Relaxed structures from a DFT study of the asymmetric 75° grain boundary (1 -4 2)/(-1 0 6) in L10 TiAl

They can include metastable forms and reference structures, such as a clean host or a free molecule. Learned potentials proposed many of the starting structures, and made any amorphous part.

A form of the boundary (150 Al and 150 Ti atoms), relaxed in r2SCAN:
300
Lattice="8.5173 0 -0.0008 2.866 17.3446 0.003 -3.3968 5.1313 32.9892" pbc="T T T"
Ti 0 0 0
Ti 7.586 11.562 0.022
Al 6.157 4.263 0.33
Al 9.952 10.041 0.32
Al 5.229 15.822 0.313
Ti 3.813 8.513 0.647
Ti 7.569 14.294 0.649
Ti 8.494 2.737 0.659
Al 2.363 1.235 0.96
Al 6.153 6.997 0.984
Al 9.954 12.78 0.957
Ti 8.521 5.474 1.323
Ti 3.795 11.262 1.269
Ti 7.574 17.04 1.292
Al 2.36 3.955 1.624
Al 6.149 9.736 1.63
Al 9.939 15.515 1.61
Ti 8.496 8.22 1.944
Ti 3.803 14.004 1.95
Ti 4.737 2.436 1.952
Al 7.056 0.918 2.278
Al 2.371 6.689 2.257
Al 6.144 12.47 2.296
Ti 4.703 5.169 2.6
Ti 8.53 10.947 2.604
Ti 3.78 16.756 2.551
Al 7.073 3.65 2.946
Al 2.374 9.431 2.895
Al 6.136 15.201 2.898
Ti 0.9 2.136 3.238
Ti 8.503 13.677 3.224
Ti 4.751 7.896 3.268
Al 3.285 0.631 3.537
Al 2.382 12.156 3.527
Al 7.076 6.396 3.6
Ti 0.95 4.858 3.923
Ti 4.707 10.641 3.89
Ti 8.479 16.44 3.868
Al 3.284 3.382 4.24
Al 7.079 9.12 4.24
Al 2.342 14.946 4.186
Ti 0.929 7.624 4.467
Ti 5.6 1.828 4.62
Ti 4.692 13.366 4.615
Al 10.81 17.687 4.827
Al 3.302 6.062 4.857
Al 7.083 11.874 4.938
Ti 4.686 16.158 5.082
Ti 5.625 4.585 5.184
Ti 9.479 10.328 5.202
Al 7.057 14.596 5.437
Al 7.987 3.017 5.534
Al 3.302 8.828 5.483
Ti 1.882 1.606 5.744
Ti 9.546 13.071 5.71
Al 8.033 5.853 6.117
Ti 5.658 7.273 6.075
Al 3.312 11.452 6.163
Al 7.029 17.338 6.165
Ti 5.641 10.05 6.449
Ti 9.356 15.865 6.519
Ti 1.718 4.301 6.727
Al 8.017 8.535 6.769
Al 3.242 14.383 6.779
Al 4.184 2.851 6.943
Ti 1.881 7.055 6.921
Al 3.236 17.165 7.181
Ti 6.352 1.287 7.49
Al 4.109 5.39 7.497
Al 8.024 11.212 7.526
Ti 6.633 4.189 7.625
Ti 5.483 12.599 7.58
Ti 5.577 15.403 7.606
Al 8.021 13.853 7.745
Ti 1.694 9.572 8.004
Al 0.381 2.358 8.051
Al 4.084 8.369 8.071
Ti 2.007 12.435 8.168
Ti 5.609 18.387 8.294
Ti 8.368 6.694 8.879
Ti 6.471 9.27 8.852
Al 7.487 16.576 8.886
Al 9.963 16.739 9.234
Ti 5.719 6.485 9.292
Ti 2.548 6.548 9.392
Al 4.053 16.608 9.452
Ti 3.908 11.033 9.644
Al 3.98 13.936 9.593
Ti 2.382 3.689 9.711
Ti 5.187 3.765 9.755
Al 9.578 14.194 9.846
Al 6.704 14.122 9.851
Ti -0.437 4.024 9.95
Al 0.969 11.149 10.219
Al 6.702 11.506 10.212
Ti 8.211 18.505 10.605
Ti 2.728 18.63 10.636
Al 4.15 8.422 10.779
Al 1.12 8.475 10.767
Al 5.473 18.598 10.888
Al 6.948 8.229 11.103
Ti 5.522 15.919 11.377
Al 1.082 5.75 11.526
Al 4.001 5.666 11.519
Ti 2.611 15.751 11.478
Ti 8.318 15.843 11.498
Al 6.785 5.668 11.649
Ti 2.55 12.915 11.754
Ti 5.348 13.07 11.945
Ti 8.212 13.055 11.956
Al 6.772 3.012 12.218
Al 1.134 3.077 12.25
Al 3.975 3.069 12.268
Ti 5.376 10.287 12.337
Ti 2.567 10.257 12.42
Ti 8.206 10.285 12.469
Al 9.727 17.685 12.922
Al 4.015 17.648 12.982
Al 6.875 17.683 12.989
Ti 2.588 7.554 13.071
Ti 5.42 7.53 13.223
Ti -0.224 7.572 13.303
Al 1.19 14.79 13.625
Al 4.001 14.827 13.607
Al 6.825 14.851 13.61
Ti -0.297 4.85 13.847
Ti 5.368 4.848 13.95
Ti 2.546 4.876 13.874
Al 1.158 12.1 14.18
Al 3.965 12.093 14.162
Al 6.802 12.1 14.183
Ti 2.598 19.47 14.502
Ti 8.275 19.474 14.526
Ti 5.431 19.505 14.614
Al 1.183 9.417 14.811
Al 3.984 9.415 14.788
Al 6.813 9.432 14.804
Ti 2.586 16.678 15.203
Ti 5.435 16.701 15.191
Ti 8.278 16.693 15.168
Al 1.166 6.694 15.514
Al 3.954 6.712 15.499
Al 6.831 6.675 15.518
Ti 5.402 13.92 15.819
Ti 2.579 13.932 15.914
Ti 8.253 13.938 15.871
Al 6.823 3.939 16.182
Al 1.116 3.965 16.168
Al 3.98 3.955 16.182
Ti 2.577 11.236 16.469
Ti 5.407 11.247 16.519
Ti 8.25 11.241 16.493
Al 1.161 18.543 16.806
Al 4.003 18.527 16.806
Al 6.867 18.517 16.82
Ti -0.27 8.544 17.116
Ti 5.405 8.55 17.074
Ti 2.582 8.562 17.169
Al 1.152 15.807 17.469
Al 4.029 15.771 17.488
Al 6.817 15.788 17.474
Ti -0.295 5.789 17.82
Ti 2.548 5.781 17.797
Ti 5.397 5.804 17.785
Al 1.171 13.051 18.184
Al 4 13.067 18.2
Al 6.8 13.065 18.177
Ti 2.552 2.977 18.374
Ti -0.292 3.008 18.462
Ti 5.385 3.012 18.486
Al 1.182 10.382 18.804
Al 4.018 10.389 18.826
Al 6.826 10.383 18.808
Ti 2.615 17.634 19.038
Ti 5.437 17.607 19.114
Ti 8.281 17.632 19.141
Al 1.158 7.631 19.378
Al 3.983 7.656 19.381
Al 6.794 7.692 19.363
Ti 8.207 14.911 19.685
Ti 2.563 14.952 19.765
Ti 5.395 14.928 19.917
Al 1.108 4.8 19.999
Al 3.968 4.834 20.006
Al -1.744 4.797 20.066
Ti -0.222 12.197 20.519
Ti 5.416 12.225 20.568
Ti 2.607 12.195 20.65
Al 4.008 19.413 20.72
Al 6.85 19.405 20.738
Al 1.211 19.47 20.77
Ti -0.229 9.427 21.032
Ti 2.635 9.412 21.043
Ti 5.433 9.567 21.234
Al 1.198 16.814 21.339
Ti -0.335 6.639 21.49
Ti 5.372 6.731 21.51
Al 6.902 16.733 21.462
Al 3.982 16.816 21.469
Ti 2.462 6.563 21.611
Al 1.035 14.253 21.885
Al 2.51 3.884 22.1
Al 6.864 14.007 22.221
Al 3.834 14.06 22.209
Ti 5.256 3.852 22.352
Ti -0.227 3.977 22.383
Al 1.281 10.976 22.776
Al 7.014 11.333 22.769
Ti 8.421 18.458 23.038
Al -1.595 8.288 23.142
Al 1.28 8.36 23.137
Ti 2.797 18.717 23.233
Ti 4.075 11.449 23.344
Ti 5.601 18.793 23.277
Al 4.004 8.546 23.394
Al 3.931 5.874 23.536
Ti 5.435 15.934 23.596
Ti 2.264 15.997 23.696
Al -1.98 5.743 23.754
Al 0.497 5.906 24.102
Ti 1.513 13.212 24.136
Ti -0.385 15.788 24.109
Ti 2.374 4.095 24.694
Ti 5.977 10.047 24.82
Al 3.899 14.113 24.917
Al 7.603 20.124 24.937
Ti 6.289 12.91 24.983
Al -0.038 8.629 25.243
Ti 2.406 7.079 25.382
Ti 2.501 9.884 25.408
Ti 1.351 18.293 25.363
Al -0.04 11.271 25.462
Al 3.874 17.092 25.49
Ti 1.631 21.195 25.497
Al 4.748 5.317 25.807
Al 3.8 19.631 26.045
Ti 6.102 15.427 26.067
Al 4.741 8.1 26.209
Al -0.034 13.947 26.219
Ti 6.265 18.181 26.261
Ti -1.372 6.617 26.469
Ti 2.342 12.432 26.539
Al 0.955 5.144 26.823
Al 4.671 11.03 26.825
Ti 2.326 15.209 26.912
Al -0.05 16.63 26.87
Ti 6.101 20.876 27.244
Ti -1.562 9.412 27.278
Al 4.681 13.654 27.505
Al -0.003 19.465 27.454
Al 0.927 7.886 27.551
Ti -1.496 12.154 27.786
Ti 2.358 17.897 27.804
Ti 3.297 6.324 27.906
Al 0.9 10.608 28.05
Al 4.682 16.42 28.131
Al -2.826 4.796 28.161
Ti 3.291 9.116 28.373
Ti 2.384 20.654 28.368
Ti 7.054 14.858 28.521
Al 0.905 13.362 28.748
Al 4.699 19.1 28.748
Al 5.641 7.536 28.802
Ti -0.495 6.042 29.12
Ti 3.276 11.841 29.098
Ti 7.033 17.625 29.065
Al 0.907 16.086 29.388
Al 5.601 10.326 29.461
Al 4.699 21.851 29.451
Ti 3.232 14.586 29.719
Ti -0.519 8.805 29.764
Ti 7.083 20.346 29.75
Al 0.91 18.833 30.042
Al 1.847 7.281 30.09
Al 5.609 13.051 30.093
Ti 4.203 5.726 30.437
Ti -0.547 11.535 30.384
Ti 3.28 17.313 30.388
Al 1.84 10.012 30.692
Al 5.613 15.793 30.731
Al 0.927 21.564 30.71
Ti 4.181 8.478 31.038
Ti -0.513 14.262 31.044
Ti 3.247 20.046 31.036
Al -1.955 6.967 31.378
Al 1.834 12.746 31.358
Al 5.623 18.527 31.364
Ti 0.409 5.442 31.696
Ti 4.188 11.22 31.718
Ti -0.537 17.008 31.665
Al -1.971 9.702 32.031
Al 1.831 15.485 32.004
Al 5.621 21.247 32.028
Ti 0.415 8.188 32.339
Ti 4.17 13.969 32.341
Ti -0.51 19.745 32.329
Al 2.754 6.66 32.675
Al -1.968 12.441 32.668
Al 1.826 18.219 32.658
Ti 0.397 10.92 32.966

A form of the boundary (150 Al and 150 Ti atoms), relaxed in r2SCAN:
300
Lattice="8.5173 0 -0.0019 2.866 17.3446 -0.0121 -3.2405 5.0692 33.0485" pbc="T T T"
Ti 0 0 0
Ti 7.594 11.552 0.037
Al 6.153 4.277 0.3
Al 9.957 10.039 0.327
Al 5.233 15.825 0.325
Ti 8.478 2.738 0.637
Ti 3.788 8.507 0.667
Ti 7.567 14.28 0.671
Al 2.362 1.239 0.948
Al 6.155 7.019 0.971
Al 9.961 12.779 0.974
Ti 8.503 5.484 1.293
Ti 3.797 11.252 1.295
Ti 7.572 17.036 1.292
Al 2.346 3.962 1.598
Al 6.151 9.723 1.638
Al 9.941 15.509 1.623
Ti 4.736 2.448 1.917
Ti 8.521 8.228 1.952
Ti 3.813 13.997 1.962
Al 7.051 0.908 2.266
Al 2.352 6.694 2.277
Al 6.145 12.458 2.312
Ti 4.707 5.187 2.557
Ti 8.527 10.951 2.611
Ti 3.785 16.749 2.553
Al 7.071 3.657 2.902
Al 2.371 9.415 2.925
Al 6.14 15.196 2.907
Ti 0.885 2.125 3.206
Ti 8.503 13.67 3.243
Ti 4.745 7.893 3.306
Al 3.28 0.632 3.524
Al 2.387 12.165 3.544
Al 7.101 6.422 3.574
Ti 0.917 4.837 3.888
Ti 4.71 10.634 3.907
Ti 8.478 16.431 3.878
Al 3.265 3.403 4.188
Al 2.346 14.946 4.209
Al 7.097 9.137 4.26
Ti 5.585 1.839 4.558
Ti 0.935 7.617 4.559
Ti 4.701 13.362 4.623
Al 10.801 17.688 4.837
Al 3.284 6.074 4.88
Al 7.077 11.864 4.969
Ti 5.653 4.638 5.098
Ti 4.702 16.156 5.087
Ti 9.494 10.369 5.18
Al 7.067 14.589 5.446
Al 7.966 3.037 5.495
Al 3.302 8.785 5.537
Ti 1.858 1.632 5.706
Ti 9.541 13.077 5.743
Ti 5.825 7.291 6.048
Al 8.055 5.798 6.097
Al 3.313 11.468 6.176
Al 7.033 17.369 6.172
Ti 5.583 10.025 6.524
Ti 9.356 15.867 6.569
Al 4.168 2.906 6.7
Ti 1.726 4.313 6.828
Al 8.059 8.571 6.782
Al 3.274 14.395 6.812
Al 1.869 7.017 7.035
Al 3.27 17.151 7.198
Al 4.168 5.498 7.362
Ti 6.249 1.321 7.506
Al 8.045 11.212 7.541
Ti 6.571 4.193 7.594
Ti 5.485 12.625 7.57
Ti 5.663 15.467 7.628
Al 8.015 13.87 7.77
Ti 1.778 9.598 7.904
Al 0.208 2.341 7.994
Al 4.138 8.229 8.103
Ti 2.036 12.457 8.212
Ti 5.604 18.581 8.227
Ti 8.343 6.582 8.87
Ti 6.539 9.204 8.871
Ti 7.445 16.655 9.018
Al 10.052 16.822 9.215
Ti 2.619 6.255 9.447
Ti 5.707 6.288 9.377
Ti 4.429 3.625 9.453
Al 4.234 16.697 9.498
Ti 3.94 10.984 9.604
Al 4.002 13.975 9.603
Al 1.772 3.566 9.718
Al 9.596 14.312 9.801
Ti 7.523 3.899 9.891
Al 6.714 14.13 9.887
Al 1.028 11.059 10.199
Al 6.752 11.493 10.16
Ti 8.48 18.599 10.601
Al 1.207 8.374 10.716
Ti 2.853 18.671 10.691
Al 4.154 8.334 10.776
Ti 5.678 18.588 10.899
Al 7.009 8.147 11.105
Ti 2.682 15.799 11.499
Ti 5.519 15.769 11.531
Ti 8.347 15.871 11.511
Al 4.106 5.611 11.613
Al 1.05 5.686 11.57
Ti 2.567 12.914 11.722
Al 6.86 5.667 11.794
Ti 5.388 13.002 11.948
Ti 8.274 13.02 11.947
Al 4.159 3.024 12.346
Ti 5.426 10.23 12.301
Al 1.225 3.041 12.368
Al 6.907 2.981 12.407
Ti 2.617 10.213 12.419
Ti 8.253 10.245 12.443
Al 4.093 17.632 13.025
Al 7.001 17.647 13.043
Al 9.808 17.666 13.002
Ti 2.638 7.521 13.078
Ti 5.475 7.521 13.248
Ti -0.159 7.567 13.338
Al 1.243 14.76 13.636
Al 4.03 14.753 13.648
Al 6.91 14.776 13.655
Ti -0.189 4.836 13.926
Ti 2.638 4.861 13.92
Ti 5.449 4.823 14.024
Al 4.018 12.042 14.172
Al 6.866 12.049 14.193
Al 1.216 12.068 14.179
Ti 2.691 19.422 14.628
Ti 5.537 19.439 14.56
Ti 8.377 19.433 14.651
Al 1.255 9.397 14.824
Al 4.052 9.388 14.803
Al 6.879 9.413 14.82
Ti 2.661 16.617 15.247
Ti 5.507 16.624 15.243
Ti 8.343 16.632 15.233
Al 1.253 6.682 15.54
Al 4.03 6.695 15.527
Al 6.905 6.667 15.546
Ti 5.463 13.853 15.86
Ti 8.319 13.877 15.912
Ti 2.647 13.874 15.952
Al 1.232 3.927 16.197
Al 4.023 3.919 16.213
Al 6.905 3.931 16.207
Ti 2.648 11.191 16.487
Ti 8.326 11.196 16.524
Ti 5.488 11.201 16.564
Al 1.23 18.461 16.844
Al 4.112 18.473 16.838
Al 6.903 18.465 16.854
Ti -0.184 8.515 17.139
Ti 5.489 8.518 17.099
Ti 2.672 8.539 17.191
Al 1.23 15.725 17.505
Al 4.105 15.697 17.524
Al 6.883 15.71 17.511
Ti -0.208 5.76 17.818
Ti 2.628 5.768 17.808
Ti 5.475 5.775 17.805
Al 1.256 12.98 18.231
Al 4.083 13.004 18.248
Al 6.88 12.995 18.227
Ti -0.242 2.959 18.4
Ti 5.445 2.97 18.423
Ti 2.598 2.953 18.491
Al 1.27 10.343 18.858
Al 6.919 10.324 18.872
Al 4.117 10.35 18.879
Ti 2.687 17.569 19.027
Ti 5.497 17.531 19.131
Ti 8.325 17.556 19.125
Al 1.225 7.616 19.396
Al 4.105 7.639 19.403
Al 6.892 7.632 19.415
Ti 8.295 14.825 19.713
Ti 2.66 14.871 19.803
Al -1.673 4.726 20.049
Al 1.134 4.745 20.008
Al 4.042 4.761 20.026
Ti 5.497 14.871 19.973
Ti -0.117 12.147 20.608
Ti 5.519 12.179 20.632
Al 1.228 19.411 20.644
Al 3.977 19.368 20.705
Al 6.911 19.351 20.683
Ti 2.71 12.162 20.75
Ti -0.139 9.372 21.104
Ti 2.747 9.39 21.103
Ti 5.569 9.478 21.329
Al 1.275 16.725 21.257
Al 4.03 16.781 21.438
Ti -0.211 6.521 21.54
Ti 2.616 6.623 21.52
Al 7.085 16.706 21.481
Ti 5.453 6.593 21.552
Al 1.126 14.245 21.947
Ti 2.457 3.804 22.152
Al 6.929 14.018 22.335
Al 3.981 14.058 22.275
Ti 5.282 3.721 22.36
Ti -0.344 3.794 22.45
Al 1.383 10.899 22.892
Al 7.107 11.333 22.853
Al 1.421 8.262 23.164
Ti 0.613 18.493 23.16
Al -1.461 8.08 23.25
Al 6.364 18.826 23.333
Al 4.133 8.417 23.448
Ti 4.195 11.408 23.447
Al 3.901 5.695 23.553
Ti 5.516 16.137 23.604
Ti 3.707 18.767 23.598
Ti 2.429 16.104 23.674
Al -1.917 5.57 23.836
Ti 0.691 5.737 24.033
Ti 1.597 13.188 24.18
Ti -0.208 15.81 24.181
Ti 2.531 3.811 24.824
Ti 6.099 9.935 24.839
Al 3.998 14.163 24.948
Ti 6.357 12.794 25.147
Al 7.928 20.051 25.057
Al 0.12 8.522 25.281
Ti 2.473 6.925 25.423
Ti 2.651 9.767 25.481
Al 0.091 11.18 25.51
Ti 1.565 18.199 25.457
Ti 1.887 21.071 25.546
Al 3.967 16.894 25.689
Al 4.865 5.241 25.853
Al 6.266 15.375 26.016
Al 4.861 7.997 26.239
Ti 6.409 18.079 26.223
Al 0.077 13.822 26.269
Al 3.967 19.486 26.351
Ti -1.221 6.525 26.482
Ti 2.552 12.368 26.528
Al 1.102 5.023 26.879
Al 4.822 10.924 26.875
Ti 2.31 15.101 27.003
Al 0.08 16.594 26.954
Ti -1.406 9.315 27.308
Ti 6.278 20.76 27.345
Al 4.833 13.607 27.514
Al 1.068 7.803 27.605
Al 0.169 19.355 27.556
Ti -1.359 12.023 27.872
Ti 3.433 6.236 27.964
Ti 2.483 17.754 27.953
Al 1.058 10.528 28.082
Al -2.666 4.704 28.215
Al 4.851 16.318 28.171
Ti 3.435 9.03 28.428
Ti 7.2 14.775 28.492
Ti 2.551 20.553 28.493
Al 5.789 7.446 28.842
Al 1.039 13.255 28.791
Al 4.87 18.989 28.863
Ti 3.425 11.758 29.144
Ti -0.343 5.961 29.173
Ti 7.219 17.555 29.163
Al 5.748 10.227 29.507
Al 1.035 15.971 29.477
Al 4.856 21.76 29.527
Ti 3.391 14.499 29.745
Ti -0.368 8.722 29.808
Ti 7.25 20.267 29.845
Al 1.995 7.196 30.144
Al 5.764 12.977 30.126
Al 1.064 18.735 30.149
Ti -0.391 11.441 30.44
Ti 4.351 5.643 30.498
Ti 3.429 17.205 30.494
Al 1.99 9.934 30.739
Al 5.783 15.698 30.774
Al 1.084 21.484 30.785
Ti 4.322 8.395 31.089
Ti -0.386 14.164 31.099
Ti 3.399 19.944 31.134
Al -1.806 6.883 31.428
Al 1.984 12.669 31.413
Al 5.789 18.43 31.453
Ti 0.563 5.356 31.759
Ti 4.338 11.14 31.756
Ti -0.368 16.908 31.758
Al -1.826 9.613 32.077
Al 1.981 15.373 32.08
Al 5.774 21.154 32.103
Ti 0.569 8.112 32.38
Ti 4.347 13.885 32.384
Ti -0.342 19.654 32.414
Al 2.902 6.567 32.726
Al -1.821 12.353 32.724
Al 1.983 18.115 32.751
Ti 0.541 10.84 33.014

A form of the boundary (150 Al and 150 Ti atoms), relaxed in r2SCAN:
300
Lattice="8.5173 0 0.0018 2.866 17.3446 -0.0023 -0.9382 -0.3854 33.0971" pbc="T T T"
Ti 6.157 2.877 -0.002
Ti 1.433 8.672 0
Ti 5.233 14.462 0.002
Al 8.521 1.362 0.328
Al 3.786 7.15 0.331
Al 7.587 12.947 0.324
Ti 6.154 5.62 0.63
Ti 9.946 11.422 0.649
Ti 5.208 17.191 0.658
Al 8.516 4.088 0.965
Al 3.787 9.882 0.975
Al 7.588 15.686 0.963
Ti 2.371 2.569 1.308
Ti 6.162 8.371 1.281
Ti 9.947 14.165 1.284
Al 4.717 1.057 1.628
Al 8.518 6.842 1.603
Al 3.784 12.644 1.623
Ti 2.338 5.31 1.932
Ti 6.154 11.124 1.943
Ti 9.955 16.893 1.961
Al 4.722 3.792 2.264
Al 8.513 9.592 2.266
Al 3.769 15.384 2.294
Ti 7.054 2.259 2.602
Ti 6.133 13.866 2.581
Ti 2.363 8.043 2.651
Al 4.728 6.54 2.899
Al 8.509 12.341 2.899
Al 0.916 0.759 2.953
Ti 7.106 4.973 3.199
Ti 2.348 10.811 3.21
Ti 6.138 16.593 3.247
Al 4.745 9.257 3.529
Al 0.899 3.501 3.589
Al 8.522 15.087 3.552
Ti 7.099 7.757 3.823
Ti 3.289 1.978 3.928
Ti 2.348 13.565 3.893
Al 9.433 6.224 4.223
Al 4.709 12.059 4.224
Al 5.64 0.516 4.264
Ti 3.242 4.748 4.473
Ti 7.061 10.535 4.56
Ti 10.83 16.307 4.642
Al 5.637 3.198 4.876
Al 9.445 8.985 4.885
Al 4.667 14.807 4.871
Ti 7.067 13.276 5.115
Ti 7.988 1.719 5.201
Al 5.687 5.925 5.352
Ti 3.443 7.374 5.385
Al 9.43 11.704 5.454
Al 1.852 0.151 5.553
Ti 3.367 10.161 5.673
Ti 7.132 16.079 5.766
Al 5.696 8.671 6.043
Al 1.845 3.021 6.115
Ti 7.874 4.462 6.058
Al 9.426 14.441 6.183
Al 7.955 7.176 6.281
Ti 3.216 12.934 6.587
Ti 4.088 1.521 6.755
Al 1.7 5.587 6.774
Al 5.624 11.388 6.853
Al 6.584 0.022 6.989
Ti 4.213 4.424 6.97
Al 5.649 14.259 7.218
Al 1.755 8.282 7.345
Al 6.525 2.542 7.51
Ti 3.122 15.748 7.472
Ti 7.781 9.572 7.63
Ti 7.996 12.507 7.633
Ti 0.561 1.343 7.662
Al 1.858 10.84 7.77
Ti 5.826 6.62 8.106
Ti 4.27 9.26 8.14
Al 5.68 16.849 8.051
Ti 8.038 15.52 8.29
Ti 3.114 6.5 8.754
Ti 8.474 6.687 8.796
Ti 2.356 3.732 8.922
Al 9.929 13.722 8.932
Ti 8.151 3.855 9.219
Al 3.927 13.892 9.261
Ti 5.179 3.931 9.368
Al 6.557 13.772 9.483
Al 6.438 11.139 9.642
Ti 4.96 0.958 9.668
Ti 7.782 1.07 9.841
Al 3.632 11.286 9.812
Al 9.198 11.274 9.904
Ti 2.171 1.191 10.004
Ti 1.302 8.591 10.04
Al 6.769 8.477 10.152
Al 4.012 8.298 10.524
Ti 10.774 15.712 10.591
Ti 5.29 15.805 10.658
Al 1.176 5.671 10.919
Al 6.729 5.738 10.852
Al 8.05 15.833 10.887
Al 3.926 5.621 11.097
Ti 8.114 13.146 11.383
Al 6.606 2.948 11.536
Ti 2.387 13.044 11.518
Ti 5.164 12.957 11.509
Al 3.751 2.942 11.556
Al 0.907 2.996 11.565
Ti 2.316 10.246 11.986
Ti 5.205 10.21 11.988
Ti 8.008 10.279 12.02
Al 0.854 0.242 12.233
Al 3.741 0.294 12.27
Al 6.58 0.305 12.277
Ti 8.192 7.548 12.439
Ti 2.5 7.486 12.581
Ti 5.382 7.508 12.706
Al 3.798 14.911 12.951
Al 6.617 14.872 13
Al 9.493 14.91 13.002
Ti 5.274 4.747 13.202
Ti 8.105 4.819 13.216
Ti 2.404 4.783 13.341
Al 6.648 12.094 13.647
Al 3.777 12.054 13.673
Al 9.448 12.092 13.653
Ti 2.322 2.08 13.855
Ti 5.182 2.073 13.935
Ti 8.012 2.11 13.916
Al 3.813 9.339 14.268
Al 9.48 9.347 14.256
Al 6.685 9.353 14.28
Ti 2.381 16.72 14.561
Ti 5.22 16.704 14.559
Ti 8.065 16.725 14.621
Al 3.857 6.613 14.907
Al 6.711 6.627 14.908
Al 0.982 6.65 14.884
Ti 2.388 13.938 15.235
Ti 5.224 13.933 15.243
Ti 8.068 13.964 15.212
Al 0.959 3.902 15.563
Al 3.813 3.895 15.571
Al 6.645 3.924 15.556
Ti 2.374 11.184 15.919
Ti 5.202 11.19 15.879
Ti 8.045 11.206 15.92
Al 0.947 1.181 16.217
Al 3.78 1.185 16.222
Al 6.638 1.181 16.227
Ti 2.372 8.468 16.522
Ti 5.226 8.477 16.549
Ti 8.08 8.485 16.575
Al 3.814 15.773 16.87
Al 6.672 15.769 16.875
Al 9.505 15.772 16.881
Ti 2.407 5.747 17.177
Ti 5.25 5.764 17.218
Ti 8.078 5.77 17.178
Al 3.807 13.03 17.541
Al 6.639 13.059 17.527
Al 9.493 13.052 17.534
Ti 2.385 2.99 17.885
Ti 5.228 3.021 17.855
Ti 8.065 3.016 17.863
Al 3.742 10.327 18.19
Al 6.596 10.341 18.19
Al 9.471 10.303 18.214
Ti -0.446 0.234 18.534
Ti 2.387 0.229 18.476
Ti 5.232 0.249 18.538
Al 0.972 7.607 18.842
Al 3.767 7.601 18.818
Al 6.64 7.615 18.829
Ti 2.44 14.843 19.181
Ti 5.27 14.881 19.162
Ti 8.13 14.874 19.242
Al 1.004 4.861 19.445
Al 3.804 4.86 19.45
Al 6.675 4.9 19.425
Ti 8.048 12.17 19.757
Ti 2.347 12.134 19.881
Ti 5.178 12.207 19.895
Al 0.959 2.044 20.096
Al 6.654 2.043 20.147
Al 3.836 2.082 20.097
Ti 5.07 9.446 20.391
Ti 7.952 9.468 20.516
Ti 2.26 9.405 20.658
Al 3.872 16.649 20.82
Al 6.711 16.66 20.827
Al 9.598 16.712 20.864
Ti 2.444 6.675 21.077
Ti 5.247 6.743 21.109
Ti 8.136 6.708 21.111
Al 6.701 14.012 21.541
Al 9.545 13.958 21.533
Ti 8.065 3.91 21.579
Ti 5.288 3.997 21.588
Al 3.846 14.006 21.561
Ti 2.338 3.808 21.714
Al 6.526 11.333 22.001
Al 2.402 1.121 22.211
Al 3.723 11.216 22.245
Al 9.276 11.283 22.178
Ti 5.162 1.149 22.439
Ti -0.322 1.242 22.506
Al 6.44 8.656 22.573
Al 3.683 8.477 22.945
Ti 9.151 8.362 23.058
Ti 8.281 15.763 23.093
Al 1.254 5.68 23.193
Al 6.82 5.668 23.285
Ti 2.67 15.884 23.256
Ti 5.492 15.996 23.429
Al 4.014 5.815 23.455
Al 3.895 3.182 23.614
Ti 5.273 13.022 23.729
Al 6.525 3.062 23.837
Ti 2.302 13.099 23.878
Al 0.523 3.232 24.166
Ti 8.096 13.222 24.175
Ti 1.978 10.267 24.301
Ti 7.338 10.454 24.343
Ti 2.414 1.434 24.807
Al 4.772 0.105 25.046
Ti 6.182 7.694 24.957
Ti 4.627 10.334 24.991
Al 8.594 6.113 25.327
Ti 9.892 15.611 25.435
Ti 2.456 4.447 25.464
Ti 2.671 7.382 25.467
Ti 7.33 1.206 25.625
Al 3.927 14.411 25.587
Al 8.697 8.672 25.753
Al 4.803 2.695 25.88
Ti 6.239 12.53 26.127
Al 3.868 16.932 26.108
Al 4.828 5.566 26.244
Al 8.752 11.367 26.324
Ti 6.364 15.433 26.342
Ti 7.236 4.02 26.51
Al 2.497 9.778 26.817
Al 1.026 2.513 26.914
Ti 2.578 12.492 27.039
Al 8.607 13.933 26.982
Al 4.756 8.282 27.054
Ti 3.321 0.875 27.331
Ti 7.085 6.793 27.424
Al 8.601 16.803 27.544
Al 1.022 5.25 27.643
Ti 7.009 9.579 27.712
Al 4.765 11.029 27.745
Ti 2.464 15.234 27.896
Ti 3.385 3.678 27.982
Al 5.785 2.147 28.226
Al 1.007 7.969 28.212
Al 4.815 13.756 28.221
Ti -0.378 0.646 28.455
Ti 3.391 6.419 28.537
Ti 7.21 12.206 28.625
Al 4.812 16.437 28.833
Al 5.743 4.894 28.873
Al 1.019 10.729 28.875
Ti 8.105 3.389 29.204
Ti 7.163 14.976 29.17
Ti 3.353 9.197 29.274
Al 1.93 1.867 29.545
Al 9.553 13.453 29.508
Al 5.707 7.696 29.569
Ti 4.314 0.36 29.85
Ti 8.104 6.143 29.887
Ti 3.346 11.98 29.898
Al 9.536 16.194 30.144
Al 1.943 4.613 30.198
Al 5.724 10.413 30.198
Ti 8.089 8.911 30.447
Ti 4.319 3.088 30.517
Ti 3.398 14.695 30.495
Al 6.683 1.57 30.803
Al 1.939 7.361 30.831
Al 5.73 13.162 30.833
Ti 0.497 0.061 31.136
Ti 4.298 5.83 31.154
Ti 8.114 11.644 31.165
Al 6.668 4.31 31.474
Al 1.934 10.112 31.494
Al 5.735 15.897 31.469
Ti 0.505 2.789 31.813
Ti 4.29 8.582 31.816
Ti 8.081 14.384 31.789
Al 2.864 1.268 32.135
Al 6.665 7.072 32.122
Al 1.936 12.866 32.133
Ti 5.244 -0.237 32.44
Ti 0.506 5.532 32.448
Ti 4.298 11.333 32.467
Al 2.865 4.007 32.773
Al 6.666 9.804 32.767
Al 1.931 15.592 32.77
